Relaxed crystal structures

MgNi3O4 (Pm-3m), relaxed in r2SCAN:
{"group": "Pm-3m", "cell": {"a": 4.168}, "sites": [["Mg", "1a", 0, 0, 0], ["Ni", "3c", 0, 0.5, 0.5], ["O", "1b", 0.5, 0.5, 0.5], ["O", "3d", 0.5, 0, 0]]}

ZnNi3O4 (Pm-3m), relaxed in r2SCAN:
{"group": "Pm-3m", "cell": {"a": 4.189}, "sites": [["Zn", "1a", 0, 0, 0], ["Ni", "3c", 0, 0.5, 0.5], ["O", "1b", 0.5, 0.5, 0.5], ["O", "3d", 0.5, 0, 0]]}

Ni3CoO4 (Pm-3m), relaxed in r2SCAN:
{"group": "Pm-3m", "cell": {"a": 4.192}, "sites": [["Ni", "3c", 0, 0.5, 0.5], ["Co", "1a", 0, 0, 0], ["O", "1b", 0.5, 0.5, 0.5], ["O", "3d", 0.5, 0, 0]]}

Cu3TiO4 (P-1), relaxed in r2SCAN:
{"group": "P-1", "cell": {"a": 5.882, "b": 6.015, "c": 6.47, "alpha": 68.89, "beta": 63.01, "gamma": 75.84}, "sites": [["Cu", "2i", 0.0273, 0.4673, 0.2059], ["Cu", "2i", 0.2476, 0.0003, 0.4999], ["Cu", "2i", 0.468, 0.5301, 0.7923], ["Ti", "2i", 0.2512, 0.9755, 0.0094], ["O", "2i", 0.0295, 0.2093, 0.8454], ["O", "2i", 0.0758, 0.1404, 0.278], ["O", "2i", 0.4263, 0.8575, 0.7183], ["O", "2i", 0.4783, 0.7925, 0.1562]]}

Hf3TiO4 (P-6m2), relaxed in r2SCAN:
{"group": "P-6m2", "cell": {"a": 5.882, "c": 3.055}, "sites": [["Ti", "1a", 0, 0, 0], ["Hf", "3j", 0.4988, 0.5012, 0], ["O", "3k", 0.1666, 0.8334, 0.5], ["O", "1f", "2/3", "1/3", 0.5]]}

Ni3CoO4 (R-3m), relaxed in r2SCAN:
{"group": "R-3m", "cell": {"a": 2.958, "c": 28.891}, "sites": [["Co", "3a", 0, 0, 0], ["Ni", "3b", 0, 0, 0.5], ["Ni", "6c", 0, 0, 0.2494], ["O", "6c", 0, 0, 0.3759], ["O", "6c", 0, 0, 0.1253]]}

Li3TaO4 (P2/c), no spin, relaxed in r2SCAN:
{"group": "P2/c", "cell": {"a": 5.106, "b": 6.03, "c": 5.107, "beta": 108.66}, "sites": [["Ta", "2e", 0, 0.1556, 0.25], ["Li", "2e", 0, 0.6246, 0.25], ["Li", "2f", 0.5, 0.868, 0.25], ["Li", "2f", 0.5, 0.4179, 0.25], ["O", "4g", 0.2241, 0.108, 0.0004], ["O", "4g", 0.2431, 0.3633, 0.4811]]}

ZnNi3O4 (I4/mmm), relaxed in r2SCAN:
{"group": "I4/mmm", "cell": {"a": 4.204, "c": 8.426}, "sites": [["Zn", "2a", 0, 0, 0], ["Ni", "2b", 0, 0, 0.5], ["Ni", "4d", 0, 0.5, 0.25], ["O", "4c", 0, 0.5, 0], ["O", "4e", 0, 0, 0.2538]]}
